Relaxed structures from a DFT study of gaseous CrCp2; name: bis(cyclopentadienyl)chromium

They can include metastable forms and fragments. An ion may have rearranged or come apart. Learned potentials proposed many of the starting structures.

The neutral form of CrCp2 (10 C, 1 Cr and 10 H atoms, triplet), relaxed in ωB97X-D3(BJ):
21
pbc="F F F"
Cr 0 0 0
C 1.229 1.281 -1.32
C 0.137 2.022 -0.798
C -1.073 1.381 -1.21
C -0.712 0.232 -1.99
C 0.715 0.179 -2.05
H 2.284 1.488 -1.137
H 0.211 2.909 -0.169
H -2.085 1.719 -0.99
H -1.401 -0.462 -2.472
H 1.308 -0.59 -2.545
C -0.144 -2.02 0.796
C -1.231 -1.275 1.323
C -0.708 -0.177 2.054
C 0.718 -0.237 1.989
C 1.07 -1.386 1.205
H -0.225 -2.906 0.166
H -2.288 -1.476 1.145
H -1.296 0.594 2.552
H 1.411 0.454 2.469
H 2.08 -1.729 0.981

The cation of CrCp2 (10 C, 1 Cr and 10 H atoms, charge +1, quartet), relaxed in ωB97X-D3(BJ):
21
pbc="F F F"
Cr -0.001 0.001 -0.001
C -0.929 1.95 0.415
C -1.797 0.919 0.875
C -1.112 0.186 1.887
C 0.178 0.766 2.053
C 0.291 1.856 1.143
H -1.154 2.676 -0.367
H -2.804 0.717 0.507
H -1.502 -0.677 2.427
H 0.949 0.425 2.745
H 1.165 2.497 1.016
C -0.451 -1.381 -1.65
C 0.385 -0.338 -2.139
C 1.62 -0.396 -1.433
C 1.547 -1.476 -0.507
C 0.267 -2.085 -0.641
H -1.469 -1.596 -1.98
H 0.121 0.387 -2.91
H 2.469 0.276 -1.569
H 2.33 -1.775 0.192
H -0.104 -2.933 -0.063
